Relaxed structures: In0.5625Ga0.4375As/In0.875Al0.125P on InP(001)

Each layer is strained to the substrate's lattice, and an alloy is one quasirandom cell.

A superlattice of the two layers (Al3As24Ga11In34P24), relaxed in r2SCAN:
96
Lattice="8.3226 0 0 0 8.3226 0 0 0 35.0177" pbc="T T T"
Ga 4.173 4.175 0.79
In 8.309 4.169 0.761
In 4.174 8.316 0.831
In 8.305 8.311 0.772
As 2.167 4.238 2.207
As 6.156 4.156 2.267
As 6.255 0.011 2.419
As 2.063 8.235 2.357
Ga 6.228 2.138 3.721
Ga 2.092 6.182 3.696
Ga 6.23 6.191 3.691
In 2.09 2.129 3.757
As 8.318 6.138 5.053
As 4.166 6.153 5.07
As 4.277 2.176 5.201
As 8.204 2.185 5.181
Ga 4.2 4.207 6.58
Ga 8.282 4.204 6.576
In 4.2 8.285 6.599
In 8.277 8.284 6.598
As 2.08 4.171 7.888
As 6.243 4.271 8.013
As 2.087 0.01 8.099
As 6.228 8.219 8.223
In 6.23 2.143 9.583
In 2.101 2.155 9.575
In 2.099 6.186 9.569
Ga 6.233 6.184 9.575
As 8.219 6.221 10.999
As 0.006 2.084 11.124
As 4.273 6.126 11.065
As 4.165 2.202 11.191
Ga 4.209 4.207 12.611
In 8.287 4.196 12.629
In 4.201 8.285 12.574
In 8.276 8.272 12.632
As 2.188 4.278 14.015
As 6.145 4.168 14.147
As 2.105 8.199 14.121
As 6.207 8.321 14.252
In 2.126 2.111 15.497
Ga 2.131 6.2 15.537
Ga 6.19 2.117 15.56
Ga 6.197 6.21 15.566
As 0.011 6.215 16.841
As 8.238 2.099 16.902
As 4.155 6.137 16.991
As 4.24 2.183 17.052
In 8.312 8.304 18.427
Al 4.172 4.171 18.501
In 8.314 4.172 18.47
In 4.169 8.308 18.476
P 2.178 4.149 19.84
P 2.066 0.012 19.91
P 6.145 4.176 19.854
P 6.254 8.31 19.923
In 6.229 2.095 21.349
In 2.093 6.228 21.34
In 2.093 2.095 21.388
In 6.229 6.228 21.368
P 8.302 2.088 22.841
P 0.004 6.232 22.807
P 4.155 6.244 22.829
P 4.182 2.078 22.864
In 4.183 4.18 24.309
In 8.299 4.179 24.303
In 4.181 8.304 24.316
In 8.299 8.302 24.31
P 2.077 4.16 25.727
P 2.087 0 25.753
P 6.244 4.266 25.82
P 6.231 8.217 25.844
In 2.098 2.094 27.198
In 6.228 2.094 27.195
In 2.095 6.227 27.2
Al 6.229 6.226 27.198
P 8.218 6.251 28.535
P 0.001 2.068 28.626
P 4.267 6.14 28.6
P 4.163 2.18 28.691
Al 4.181 4.179 30.004
In 8.305 4.182 30.025
In 4.179 8.301 30.013
In 8.303 8.298 30.068
P 2.193 4.184 31.355
P 6.129 4.156 31.388
P 6.213 0.007 31.523
P 2.107 8.305 31.488
In 2.13 2.123 32.889
In 6.194 2.123 32.937
In 2.132 6.203 32.925
In 6.195 6.202 32.906
P 0.012 2.088 34.323
P 8.312 6.232 34.308
P 4.149 2.181 34.474
P 4.178 6.147 34.46
